Relaxed point defects in SeS3P2Br2Zn8 (P-4)

Each is one defect in a periodic cell, named by the atoms that it adds and removes. Nearby atoms may have rearranged, and its site needn't be the most stable one. Unless it was free, the lattice is the bulk crystal's, which may come from another functional.

One interstitial P atom (Br8P9S12Se4Zn32, charge +3), loosely relaxed in r2SCAN:
65
Lattice="-11.202 0 0 0 -11.202 0 -5.601 -5.601 11.0655" pbc="T T T"
P -2.811 -8.395 0.016
Se -11.18 -5.635 0.02
Se -5.616 -5.615 0.003
Se -5.718 -11.09 0.109
P -8.294 -8.492 0.1
P -2.802 -2.83 0.054
P -7.981 -10.619 0.352
Zn -10.294 -9.413 1.234
Zn -1.4 -7.156 1.302
Zn -4.258 -4.06 1.307
Zn -9.89 -3.987 1.286
Zn -6.801 -2.036 1.258
Zn -1.339 -1.617 1.317
Zn -4.24 -9.464 1.402
Zn -6.818 -7.165 1.398
Br -2.806 -11.182 2.789
Br -8.401 -11.071 2.784
Br -8.385 -5.629 2.769
Br -2.821 -5.609 2.82
S -11.211 -2.817 2.787
S -5.586 -8.374 2.89
S -11.28 -8.27 2.863
S -5.514 -2.87 2.868
Zn -12.443 -9.678 4.338
Zn -12.432 -4.098 4.308
Zn -10.071 -12.834 4.406
Zn -4.359 -12.677 4.353
Zn -9.937 -7.081 4.384
Zn -4.351 -7.118 4.427
Zn -6.807 -4.122 4.362
Zn -6.776 -9.623 4.455
P -11.164 -11.168 5.494
P -11.206 -5.58 5.525
S -13.983 -2.784 5.501
S -8.382 -2.809 5.514
P -5.606 -11.217 5.567
S -14.003 -8.442 5.585
S -8.397 -8.38 5.571
P -5.606 -5.615 5.58
Zn -12.738 -12.366 6.629
Zn -7.155 -12.403 6.739
Zn -9.668 -9.976 6.74
Zn -12.687 -6.855 6.683
Zn -9.642 -4.409 6.665
Zn -4.078 -4.339 6.661
Zn -4.11 -10 6.793
Zn -7.096 -6.839 6.789
Br -11.109 -13.879 8.187
S -13.99 -5.572 8.185
Br -5.61 -14.04 8.287
S -14.002 -11.307 8.283
S -8.392 -11.171 8.281
Br -11.226 -8.417 8.283
Br -5.568 -8.383 8.319
S -8.447 -5.603 8.266
Zn -12.655 -15.291 9.263
Zn -9.463 -7.139 9.61
Zn -15.336 -12.563 9.686
Zn -7.314 -15.5 9.794
Zn -12.859 -9.968 9.779
Zn -7.185 -9.863 9.782
Zn -9.503 -12.435 9.86
Zn -15.095 -6.807 9.852
P -14.025 -8.452 11.016
Se -5.665 -5.592 11.041

One interstitial P atom (Br8P9S12Se4Zn32, charge -1), loosely relaxed in r2SCAN:
65
Lattice="-11.202 0 0 0 -11.202 0 -5.601 -5.601 11.0655" pbc="T T T"
P -2.801 -8.364 0.045
Se -0.113 -5.59 0.023
P -8.442 -2.816 0.047
Se -11.157 -11.128 0.115
P -8.573 -8.125 0.145
P -2.647 -2.742 0.094
P -6.027 -10.938 0.303
Zn -4.357 -9.615 1.133
Zn -4.381 -3.777 1.15
Zn -9.957 -4.002 1.239
Zn -6.915 -7.104 1.313
Zn -9.96 -9.415 1.399
Zn -1.388 -7.181 1.388
Zn -1.212 -1.576 1.404
Zn -7.057 -1.507 1.363
S -5.608 -8.361 2.746
Br -2.81 -11.199 2.782
Br -2.811 -5.508 2.792
S -11.205 -2.903 2.848
S -5.648 -2.743 2.784
Br -8.551 -11.103 2.906
S -11.289 -8.325 2.94
Br -8.453 -5.548 2.876
Zn -9.986 -12.829 4.31
Zn -4.403 -12.676 4.298
Zn -6.814 -9.625 4.283
Zn -4.341 -7.157 4.286
Zn -6.804 -4.083 4.301
Zn -12.493 -9.693 4.443
Zn -12.473 -4.106 4.422
Zn -10.035 -7.102 4.48
P -11.211 -11.324 5.447
P -5.552 -5.598 5.443
S -8.33 -13.954 5.529
S -2.835 -13.964 5.536
P -5.614 -11.148 5.493
S -2.828 -8.349 5.51
S -8.389 -8.389 5.566
P -11.18 -5.525 5.676
Zn -9.633 -10.129 6.602
Zn -4.041 -9.935 6.616
Zn -7.093 -12.347 6.733
Zn -6.997 -6.83 6.686
Zn -4.121 -4.35 6.691
Zn -12.715 -12.413 6.783
Zn -9.597 -4.288 6.752
Zn -12.265 -6.352 7.489
Br -11.53 -8.959 7.742
S -14.097 -11.21 8.243
S -8.121 -5.416 8.19
Br -11.193 -13.971 8.342
Br -5.615 -13.925 8.263
S -8.397 -11.181 8.273
Br -5.595 -8.366 8.293
S -14.161 -5.373 8.399
Se -11.28 -6.832 9.717
Zn -8.976 -6.84 9.689
Zn -9.573 -12.49 9.819
Zn -15.296 -12.404 9.776
Zn -12.887 -9.867 9.758
Zn -7.24 -9.848 9.787
Zn -7.11 -15.368 9.881
Zn -15.16 -6.865 9.883
Zn -13.104 -15.333 10.085
Se -11.201 -11.122 11.043

One interstitial P atom (Br8P9S12Se4Zn32, charge -3), loosely relaxed in r2SCAN:
65
Lattice="-11.202 0 0 0 -11.202 0 -5.601 -5.601 11.0655" pbc="T T T"
Se -5.678 -11.22 0.045
P -8.489 -8.353 0.081
Se -11.059 -11.125 0.181
Zn -1.491 -7.061 1.01
Zn -9.961 -4.013 1.107
Zn -1.23 -1.707 1.071
Zn -4.259 -4.013 1.186
Zn -4.277 -9.652 1.312
Zn -6.902 -7.272 1.326
Zn -6.822 -1.864 1.271
Zn -9.754 -9.241 1.811
Br -8.286 -11.79 2.726
Br -2.854 -11.322 2.731
S -11.676 -8.148 2.7
Br -8.387 -5.446 2.674
S -11.265 -2.897 2.717
S -5.474 -8.389 2.803
Br -2.873 -5.524 2.799
S -5.487 -2.911 2.823
P -8.859 -8.881 3.921
Zn -10.03 -12.774 4.226
Zn -12.493 -9.684 4.216
Zn -4.391 -12.727 4.345
Zn -10.142 -7.078 4.271
Zn -12.449 -4.108 4.315
Zn -6.856 -4.119 4.294
Zn -4.371 -7.13 4.386
Zn -6.807 -9.617 4.467
P -11.311 -11.259 5.408
P -5.641 -5.612 5.545
S -8.425 -2.851 5.497
S -2.836 -2.851 5.533
P -5.586 -11.215 5.566
S -14.007 -8.418 5.563
P -11.225 -5.578 5.572
Zn -9.638 -9.79 5.915
Zn -12.749 -12.455 6.699
Zn -7.175 -12.413 6.727
Zn -9.66 -4.385 6.739
Zn -4.1 -9.972 6.81
Zn -12.721 -6.833 6.79
Zn -4.13 -4.399 6.767
Zn -7.041 -6.761 6.915
S -7.909 -8.799 7.038
Br -11.357 -14.096 8.245
S -8.695 -11.578 8.173
Br -5.589 -14.04 8.279
S -13.997 -11.279 8.252
Br -11.301 -8.364 8.276
S -13.983 -5.534 8.292
S -8.398 -5.484 8.349
Br -5.143 -8.245 8.39
Zn -7.749 -9.722 9.17
Zn -12.792 -9.954 9.717
Zn -9.688 -12.746 9.773
Zn -9.627 -6.843 9.8
Zn -12.921 -15.453 9.9
Zn -7.102 -15.534 9.911
Zn -15.232 -12.442 9.883
Zn -15.023 -6.82 9.948
Se -5.794 -11.066 10.807
P -8.433 -8.419 10.939
P -8.466 -14.12 11.039
Se -11.193 -11.268 11.043
P -13.931 -8.502 11.024

One interstitial P atom (Br8P9S12Se4Zn32, charge +2, atomic moments summing to 0.6 μB), loosely relaxed in r2SCAN:
65
Lattice="-11.202 0 0 0 -11.202 0 -5.601 -5.601 11.0655" pbc="T T T"
P -8.4 -2.759 0.038
P -2.795 -2.818 0.044
Se -11.186 -11.14 0.097
P -2.781 -8.368 0.079
Se -5.622 -5.566 0.051
Se -5.595 -11.172 0.245
P -8.316 -8.439 0.171
Zn -1.291 -7.181 1.325
Zn -4.267 -3.986 1.331
Zn -9.924 -3.943 1.25
Zn -1.29 -1.64 1.288
Zn -4.231 -9.445 1.43
Zn -6.831 -7.153 1.396
Zn -6.933 -1.766 1.443
Zn -9.943 -9.564 1.465
Br -2.816 -11.228 2.777
Br -8.494 -5.632 2.816
S -11.224 -2.838 2.833
Br -8.429 -11.209 2.868
S -5.651 -8.408 2.898
S -11.197 -8.282 2.917
Br -2.794 -5.6 2.873
S -5.556 -2.851 2.888
Zn -12.417 -9.752 4.263
Zn -6.907 -4.118 4.295
Zn -10.03 -12.744 4.359
Zn -4.414 -12.671 4.368
Zn -6.897 -9.693 4.418
Zn -4.421 -7.13 4.402
Zn -12.471 -4.066 4.365
Zn -9.997 -7.079 4.525
S -2.887 -8.592 5.423
P -11.207 -11.189 5.534
P -5.729 -5.631 5.508
S -8.407 -2.806 5.518
S -2.825 -13.956 5.557
P -5.66 -11.213 5.581
S -8.439 -8.387 5.641
P -11.301 -5.523 5.746
Zn -12.81 -7.121 6.554
Zn -4.257 -4.278 6.568
Zn -12.771 -12.324 6.722
Zn -7.164 -12.427 6.778
Zn -9.711 -10.002 6.783
Zn -4.195 -10.019 6.847
Zn -9.546 -4.364 6.762
Zn -7.088 -6.879 6.857
S -14.323 -5.869 7.841
Zn -12.354 -4.731 7.993
Br -11.104 -13.843 8.223
Br -5.592 -14.029 8.321
S -14.02 -11.221 8.33
S -8.418 -11.196 8.31
Br -11.255 -8.37 8.308
Br -5.614 -8.415 8.332
S -8.397 -5.59 8.348
Zn -15.161 -12.609 9.797
Zn -12.872 -9.872 9.84
Zn -7.189 -9.861 9.775
Zn -9.554 -6.952 9.814
Zn -7.23 -15.476 9.888
Zn -9.497 -12.409 9.946
Zn -14.804 -6.479 10.106
P -13.128 -15.873 10.44
Se -16.756 -11.238 11.06

One interstitial P atom (Br8P9S12Se4Zn32, charge -2, atomic moments summing to 0.5 μB), loosely relaxed in r2SCAN:
65
Lattice="-11.202 0 0 0 -11.202 0 -5.601 -5.601 11.0655" pbc="T T T"
Se -5.651 -0.024 0.026
P -8.495 -8.37 0.14
Se -11.081 -11.109 0.19
Zn -1.539 -7 0.983
Zn -9.963 -4.013 1.1
Zn -1.246 -1.699 1.082
Zn -4.232 -4.016 1.175
Zn -6.785 -1.874 1.235
Zn -4.328 -9.612 1.317
Zn -6.905 -7.227 1.311
Zn -9.827 -9.333 1.8
S -11.673 -8.098 2.64
Br -8.248 -11.785 2.692
Br -2.855 -11.276 2.726
Br -8.433 -5.533 2.731
S -11.261 -2.899 2.709
S -5.566 -8.39 2.844
Br -2.882 -5.533 2.799
S -5.482 -2.928 2.806
P -8.949 -8.983 3.99
Zn -9.991 -12.78 4.175
Zn -12.506 -9.612 4.163
Zn -4.389 -12.737 4.325
Zn -10.201 -7.102 4.271
Zn -12.445 -4.111 4.305
Zn -6.851 -4.13 4.286
Zn -4.393 -7.137 4.399
Zn -6.836 -9.663 4.474
P -11.261 -11.195 5.306
S -8.436 -2.862 5.477
S -2.798 -2.813 5.51
P -5.588 -11.243 5.562
S -14.008 -8.419 5.559
P -11.235 -5.581 5.576
P -5.619 -5.587 5.555
Zn -9.64 -9.993 6.394
Zn -7.171 -12.462 6.699
Zn -12.7 -12.402 6.652
Zn -9.657 -4.404 6.734
Zn -4.103 -9.991 6.796
Zn -12.727 -6.831 6.795
Zn -4.087 -4.367 6.754
S -7.822 -8.804 7.013
Zn -7 -6.723 6.956
S -8.697 -11.542 8.145
Br -11.371 -14.079 8.218
S -13.99 -11.299 8.233
Br -11.275 -8.41 8.245
Br -5.595 -14.033 8.285
S -13.969 -5.516 8.301
Br -5.113 -8.215 8.382
S -8.384 -5.468 8.355
Zn -7.592 -9.728 9.192
Zn -9.761 -12.728 9.729
Zn -12.831 -9.953 9.707
Zn -9.593 -6.84 9.792
Zn -12.921 -15.456 9.94
Zn -7.135 -15.492 9.942
Zn -15.225 -12.487 9.883
Zn -15.021 -6.785 9.963
Se -5.783 -11.059 10.763
P -8.41 -8.426 10.917
P -8.522 -14.065 11.031
Se -11.21 -11.242 11.031
P -13.936 -8.49 11.022

One interstitial Zn atom (Br8P8S12Se4Zn33, charge +2), relaxed in r2SCAN:
65
Lattice="-11.202 0 0 0 -11.202 0 -5.601 -5.601 11.0655" pbc="T T T"
Se -11.2 -5.615 0.014
P -2.774 -2.83 0.04
Zn -10.056 -9.508 1.191
Zn -6.964 -7.01 1.246
Zn -6.864 -1.784 1.229
Zn -7.025 -9.748 1.34
Zn -4.135 -9.585 1.301
Zn -1.327 -7.218 1.289
Zn -9.91 -3.96 1.261
Zn -4.278 -3.984 1.299
Zn -1.29 -1.633 1.286
Br -8.403 -11.177 2.811
Br -2.795 -11.203 2.79
S -11.219 -8.387 2.81
S -5.657 -8.406 2.766
Br -8.417 -5.593 2.78
Br -2.82 -5.628 2.787
S -11.21 -2.821 2.809
S -5.59 -2.822 2.82
Zn -4.38 -12.724 4.338
Zn -12.415 -9.709 4.325
Zn -9.994 -7.118 4.343
Zn -12.448 -4.105 4.32
Zn -6.829 -4.097 4.335
Zn -4.297 -7.079 4.407
Zn -10.084 -12.853 4.455
Zn -6.795 -9.633 4.515
P -11.198 -11.206 5.539
S -13.991 -8.432 5.537
P -11.215 -5.6 5.517
P -5.617 -5.615 5.524
S -2.809 -2.811 5.519
P -5.573 -11.216 5.56
S -8.42 -8.378 5.568
S -8.393 -2.822 5.551
Zn -12.731 -12.432 6.708
Zn -7.116 -12.419 6.737
Zn -9.69 -9.989 6.748
Zn -12.706 -6.829 6.72
Zn -9.696 -4.406 6.716
Zn -4.099 -4.379 6.708
Zn -4.08 -9.986 6.771
Zn -7.104 -6.82 6.76
S -14.021 -5.613 8.226
Br -11.204 -14 8.27
Br -5.57 -14.007 8.284
S -13.984 -11.227 8.268
S -8.393 -11.197 8.257
Br -11.194 -8.381 8.28
Br -5.601 -8.403 8.278
S -8.403 -5.587 8.257
Zn -12.823 -15.459 9.616
Zn -15.245 -12.462 9.737
Zn -9.433 -7.036 9.689
Zn -7.234 -15.496 9.79
Zn -9.551 -12.49 9.789
Zn -12.846 -9.88 9.777
Zn -7.223 -9.906 9.794
Zn -15.169 -6.901 9.778
P -14.003 -14.003 11.048
P -8.375 -13.978 11.039
Se -11.182 -11.158 11.023
P -14.03 -8.409 11.04
Se -5.614 -5.615 11.039
Se -11.188 -5.618 11.057

One interstitial Zn atom (Br8P8S12Se4Zn33, charge +1, atomic moments summing to 0.6 μB), relaxed in r2SCAN:
65
Lattice="-11.202 0 0 0 -11.202 0 -5.601 -5.601 11.0655" pbc="T T T"
Se -11.199 -5.61 0.024
P -2.78 -2.824 0.02
Zn -10.003 -9.541 1.235
Zn -6.875 -1.698 1.234
Zn -4.185 -9.574 1.283
Zn -1.316 -7.233 1.285
Zn -6.926 -7.057 1.254
Zn -9.906 -3.953 1.273
Zn -4.299 -3.959 1.277
Zn -1.296 -1.645 1.279
Zn -7.072 -9.827 1.466
Br -2.802 -11.201 2.783
S -11.215 -8.397 2.817
S -5.54 -8.3 2.793
Br -8.398 -5.594 2.784
Br -2.784 -5.589 2.775
S -11.237 -2.841 2.813
S -5.598 -2.797 2.809
Br -8.617 -11.389 2.897
Zn -4.383 -12.717 4.339
Zn -12.414 -9.713 4.341
Zn -9.987 -7.125 4.344
Zn -12.447 -4.11 4.333
Zn -6.818 -4.073 4.349
Zn -10.081 -12.831 4.423
Zn -6.796 -9.646 4.351
Zn -4.275 -7.039 4.377
P -5.607 -11.196 5.515
S -13.978 -8.411 5.543
S -8.398 -8.408 5.522
P -11.204 -5.606 5.527
P -5.598 -5.594 5.531
S -2.811 -2.803 5.528
P -11.228 -11.225 5.563
S -8.409 -2.835 5.564
Zn -12.765 -12.415 6.737
Zn -7.128 -12.416 6.713
Zn -9.69 -10.001 6.721
Zn -4.096 -9.976 6.724
Zn -12.7 -6.826 6.734
Zn -7.086 -6.843 6.721
Zn -9.676 -4.428 6.732
Zn -4.093 -4.369 6.727
S -14.006 -5.599 8.243
S -8.367 -5.617 8.242
Br -11.198 -13.997 8.269
Br -5.581 -13.99 8.276
S -14.023 -11.194 8.266
S -8.387 -11.193 8.25
Br -11.188 -8.404 8.264
Br -5.591 -8.408 8.273
Zn -12.803 -15.458 9.67
Zn -9.468 -6.992 9.715
Zn -7.232 -15.5 9.78
Zn -15.228 -12.473 9.762
Zn -9.547 -12.489 9.788
Zn -12.851 -9.87 9.774
Zn -7.223 -9.911 9.802
Zn -15.16 -6.892 9.789
P -8.376 -13.987 11.037
Se -11.187 -11.159 11.015
Se -11.141 -5.626 10.995
Se -5.611 -5.609 11.046
P -13.997 -13.996 11.06
P -14.018 -8.397 11.054

Br in place of one S atom (Br9P8S11Se4Zn32, charge +1), relaxed in r2SCAN:
64
Lattice="-11.202 0 0 0 -11.202 0 -5.601 -5.601 11.0655" pbc="T T T"
Se -5.601 -5.595 0.004
P -2.801 -2.801 0.019
Se -11.2 -0.009 0.005
Zn -9.896 -9.559 1.235
Zn -4.282 -9.591 1.238
Zn -6.911 -7.243 1.232
Zn -1.328 -7.216 1.239
Zn -6.898 -1.653 1.249
Zn -9.904 -3.96 1.251
Zn -4.302 -3.963 1.278
Zn -1.302 -1.642 1.282
Br -8.399 -11.198 2.778
Br -2.807 -11.199 2.791
S -11.23 -8.411 2.765
S -5.577 -8.387 2.763
Br -8.4 -5.6 2.781
Br -2.791 -5.595 2.789
S -11.195 -2.811 2.805
S -5.608 -2.794 2.806
Zn -6.639 -9.887 4.112
Zn -10.157 -6.924 4.119
Zn -9.984 -12.738 4.335
Zn -4.374 -12.738 4.336
Zn -12.441 -9.68 4.32
Zn -4.361 -7.125 4.316
Zn -12.436 -4.066 4.335
Zn -6.829 -4.066 4.335
P -11.234 -11.221 5.493
Br -8.396 -8.398 5.519
S -2.799 -8.401 5.521
P -5.565 -5.577 5.488
S -8.404 -2.8 5.532
S -2.804 -2.803 5.53
P -5.575 -11.232 5.563
P -11.224 -5.567 5.558
Zn -12.735 -12.432 6.72
Zn -7.12 -12.438 6.734
Zn -4.069 -9.972 6.728
Zn -12.736 -6.82 6.723
Zn -9.68 -4.366 6.735
Zn -4.071 -4.37 6.728
Zn -9.885 -10.161 6.947
Zn -6.906 -6.629 6.954
S -13.993 -11.193 8.248
Br -11.196 -13.991 8.26
Br -5.6 -14.007 8.263
S -8.384 -11.225 8.29
Br -11.202 -8.401 8.27
Br -5.601 -8.4 8.275
S -14.006 -5.604 8.252
S -8.415 -5.574 8.292
Zn -12.835 -15.5 9.783
Zn -7.218 -15.481 9.825
Zn -15.158 -12.495 9.783
Zn -9.578 -12.517 9.826
Zn -12.85 -9.91 9.815
Zn -7.243 -9.895 9.83
Zn -15.149 -6.89 9.813
Zn -9.556 -6.909 9.826
P -14.004 -14.003 11.04
P -8.405 -14.004 11.064
Se -5.595 -11.202 11.053
P -14.004 -8.403 11.061
Se -11.207 -5.609 11.051

Br in place of one Se atom (Br9P8S12Se3Zn32, charge +1), relaxed in r2SCAN:
64
Lattice="-11.202 0 0 0 -11.202 0 -5.601 -5.601 11.0655" pbc="T T T"
P -2.795 -8.386 0.028
P -8.395 -2.817 0.036
Zn -4.312 -3.967 1.25
Zn -4.31 -9.567 1.253
Zn -6.903 -7.25 1.256
Zn -1.295 -7.214 1.282
Zn -9.906 -3.985 1.277
Zn -6.886 -1.638 1.267
Zn -9.754 -9.452 1.416
Zn -1.448 -1.764 1.419
Br -8.406 -11.197 2.777
Br -2.778 -11.204 2.772
S -11.211 -8.399 2.819
S -5.605 -8.414 2.796
Br -8.406 -5.613 2.773
Br -2.799 -5.589 2.772
S -11.184 -2.8 2.822
S -5.595 -2.8 2.804
Zn -4.386 -12.73 4.343
Zn -6.812 -9.682 4.345
Zn -9.975 -7.11 4.346
Zn -4.382 -7.123 4.315
Zn -12.432 -4.095 4.337
Zn -6.829 -4.093 4.318
Zn -9.976 -12.708 4.357
Zn -12.416 -9.69 4.359
P -11.193 -11.197 5.548
P -5.596 -11.203 5.529
S -8.399 -8.404 5.531
S -2.8 -8.4 5.523
P -11.201 -5.598 5.528
P -5.601 -5.605 5.508
S -13.999 -2.803 5.537
S -8.398 -2.804 5.525
Zn -12.709 -12.42 6.741
Zn -7.12 -12.414 6.719
Zn -9.682 -9.972 6.747
Zn -4.08 -9.981 6.722
Zn -12.707 -6.827 6.719
Zn -7.11 -6.821 6.705
Zn -9.696 -4.371 6.723
Zn -4.097 -4.385 6.707
S -13.997 -5.587 8.238
S -8.4 -5.61 8.238
Br -11.189 -14.002 8.281
Br -5.602 -14.014 8.278
S -14.002 -11.192 8.257
S -8.392 -11.204 8.259
Br -11.207 -8.394 8.282
Br -5.588 -8.38 8.281
Zn -7.348 -15.361 9.65
Zn -15.031 -7.041 9.658
Zn -12.811 -15.508 9.781
Zn -15.155 -12.485 9.802
Zn -9.554 -12.492 9.809
Zn -12.835 -9.904 9.808
Zn -7.23 -9.912 9.799
Zn -9.571 -6.894 9.787
P -13.989 -14.009 11.027
P -8.414 -8.407 11.032
Br -5.593 -5.601 11.048
Se -16.799 -11.204 11.062
Se -11.204 -11.212 11.062
Se -11.198 -5.606 11.056

Br in place of one P atom (Br9P7S12Se4Zn32, charge +2), relaxed in r2SCAN:
64
Lattice="-11.202 0 0 0 -11.202 0 -5.601 -5.601 11.0655" pbc="T T T"
P -2.802 -8.402 0.013
Se -11.223 -5.599 0.044
P -2.801 -2.801 0
Se -5.573 -11.203 0.05
Zn -4.265 -9.555 1.301
Zn -1.337 -7.246 1.294
Zn -4.29 -3.959 1.272
Zn -9.904 -3.928 1.253
Zn -6.905 -1.665 1.255
Zn -1.313 -1.651 1.275
Zn -10.096 -9.839 1.506
Zn -6.708 -6.949 1.527
Br -8.389 -11.161 2.766
Br -2.789 -11.195 2.775
S -11.192 -8.369 2.827
S -5.611 -8.429 2.831
Br -8.415 -5.627 2.768
Br -2.813 -5.615 2.776
S -11.199 -2.803 2.801
S -5.61 -2.805 2.794
Zn -4.385 -12.713 4.303
Zn -12.432 -9.702 4.338
Zn -12.428 -4.106 4.303
Zn -10.008 -12.75 4.357
Zn -6.835 -9.675 4.404
Zn -9.968 -7.133 4.405
Zn -4.369 -7.113 4.353
Zn -6.802 -4.062 4.353
P -11.188 -11.197 5.533
P -5.59 -11.213 5.529
S -13.994 -8.405 5.527
P -11.205 -5.59 5.531
P -5.611 -5.606 5.529
S -8.398 -2.8 5.53
S -2.799 -2.802 5.484
S -8.398 -8.401 5.579
Zn -12.729 -12.437 6.666
Zn -7.138 -12.396 6.711
Zn -4.09 -9.968 6.716
Zn -12.711 -6.83 6.718
Zn -9.651 -4.407 6.707
Zn -4.075 -4.364 6.659
Zn -9.695 -9.981 6.763
Zn -7.097 -6.819 6.764
S -13.974 -11.209 8.234
S -14.031 -5.585 8.233
Br -11.224 -13.99 8.284
Br -5.572 -14.013 8.287
S -8.397 -11.207 8.268
Br -11.214 -8.391 8.279
Br -5.589 -8.415 8.279
S -8.399 -5.596 8.268
Zn -12.541 -15.699 9.537
Zn -15.448 -12.308 9.547
Zn -7.273 -15.504 9.817
Zn -9.525 -12.495 9.821
Zn -12.852 -9.866 9.771
Zn -7.245 -9.885 9.79
Zn -15.151 -6.937 9.766
Zn -9.552 -6.915 9.79
Br -14.002 -14.001 11.05
Se -11.206 -11.182 11.015
Se -5.599 -5.627 11.01
P -14.003 -8.401 11.055

Br in place of one Zn atom (Br9P8S12Se4Zn31, charge +1), loosely relaxed in r2SCAN:
64
Lattice="-11.202 0 0 0 -11.202 0 -5.601 -5.601 11.0655" pbc="T T T"
Se -5.605 -11.222 0.045
P -2.778 -8.417 0.032
Se -5.606 -5.658 0.002
P -8.358 -2.829 0.028
Br -10.065 -9.344 0.863
Zn -4.29 -9.574 1.28
Zn -1.353 -7.164 1.299
Zn -9.904 -3.964 1.25
Zn -4.302 -3.982 1.263
Zn -6.9 -7.227 1.37
Zn -1.363 -1.702 1.354
Zn -6.92 -1.65 1.354
Br -2.767 -11.208 2.787
S -5.609 -8.439 2.828
Br -8.38 -5.622 2.794
Br -2.835 -5.559 2.788
S -11.184 -2.816 2.816
S -5.564 -2.832 2.819
Br -8.28 -11.331 2.874
S -11.316 -8.12 3.012
Zn -9.922 -12.695 4.306
Zn -4.376 -12.733 4.344
Zn -6.832 -9.763 4.338
Zn -4.399 -7.116 4.342
Zn -12.427 -4.076 4.34
Zn -12.398 -9.657 4.377
Zn -6.802 -4.069 4.362
Zn -9.892 -7.052 4.465
S -13.99 -14.003 5.544
P -11.174 -11.208 5.509
S -2.809 -8.386 5.535
P -5.599 -5.601 5.55
S -8.393 -14.008 5.555
P -5.563 -11.214 5.557
S -8.367 -8.424 5.562
P -11.213 -5.561 5.573
Zn -12.695 -12.415 6.701
Zn -7.101 -12.416 6.733
Zn -9.682 -9.997 6.738
Zn -4.069 -9.962 6.72
Zn -12.712 -6.824 6.737
Zn -7.103 -6.824 6.746
Zn -4.081 -4.371 6.727
Zn -9.69 -4.34 6.743
S -13.942 -11.144 8.216
S -8.453 -5.621 8.234
Br -11.232 -14.004 8.31
Br -5.587 -14.013 8.295
S -8.406 -11.225 8.27
Br -11.201 -8.404 8.271
Br -5.59 -8.438 8.255
S -14.004 -5.602 8.26
Zn -7.322 -15.501 9.745
Zn -15.214 -12.382 9.652
Zn -15.082 -7.028 9.721
Zn -12.763 -15.58 9.769
Zn -9.54 -12.537 9.82
Zn -12.797 -9.898 9.808
Zn -7.236 -9.908 9.781
Zn -9.608 -6.908 9.786
Se -5.745 -5.853 10.82
P -13.917 -13.863 10.876
P -8.415 -8.406 11.031
Se -5.597 -11.2 11.05

Br in place of one Zn atom (Br9P8S12Se4Zn31, charge -1), relaxed in r2SCAN:
64
Lattice="-11.202 0 0 0 -11.202 0 -5.601 -5.601 11.0655" pbc="T T T"
Se -5.611 -11.165 0.008
Se -0.019 -11.194 0.01
Se -11.189 -5.602 0.006
Se -5.628 -5.595 0.026
P -8.4 -2.805 0.021
P -8.416 -8.395 0.055
P -2.836 -8.356 0.073
Zn -4.309 -3.929 1.219
Zn -1.292 -1.661 1.25
Zn -6.938 -1.571 1.232
Zn -9.918 -9.588 1.296
Zn -4.34 -9.536 1.304
Zn -6.929 -7.218 1.33
Zn -1.295 -7.208 1.262
Zn -9.864 -3.994 1.296
Br -2.687 -5.53 2.701
S -5.549 -2.662 2.716
Br -8.437 -11.274 2.756
Br -2.815 -11.2 2.783
S -11.272 -8.423 2.789
Br -8.379 -5.565 2.832
S -11.196 -2.813 2.801
S -5.606 -8.378 2.859
Zn -4.198 -7.072 4.218
Zn -6.789 -3.897 4.219
Zn -9.987 -12.745 4.346
Zn -4.361 -12.664 4.337
Zn -12.45 -9.717 4.34
Zn -6.88 -9.671 4.388
Zn -10.079 -7.229 4.402
Zn -12.394 -4.075 4.356
P -5.253 -5.279 5.23
S -8.727 -8.769 5.402
P -11.314 -11.307 5.525
P -5.601 -11.181 5.545
S -8.387 -2.822 5.539
S -2.812 -2.812 5.526
S -14.004 -8.397 5.559
P -11.192 -5.6 5.554
Br -6.787 -6.806 5.827
Zn -7.107 -12.421 6.734
Zn -12.773 -12.485 6.773
Zn -9.818 -10.175 6.786
Zn -4.132 -9.961 6.811
Zn -12.702 -6.814 6.77
Zn -9.608 -4.489 6.787
Zn -4.034 -4.306 6.881
Br -11.232 -13.998 8.297
Br -5.594 -13.996 8.304
S -14.001 -11.221 8.28
S -8.412 -11.248 8.29
Br -11.228 -8.425 8.295
S -14.002 -5.611 8.318
Br -5.491 -8.51 8.402
S -8.39 -5.553 8.356
Zn -12.843 -15.467 9.833
Zn -15.159 -12.506 9.827
Zn -9.593 -12.51 9.834
Zn -12.848 -9.884 9.799
Zn -7.204 -9.871 9.767
Zn -15.216 -6.951 9.821
Zn -9.523 -6.827 9.822
Zn -7.365 -15.506 9.898
P -8.398 -8.396 11.038
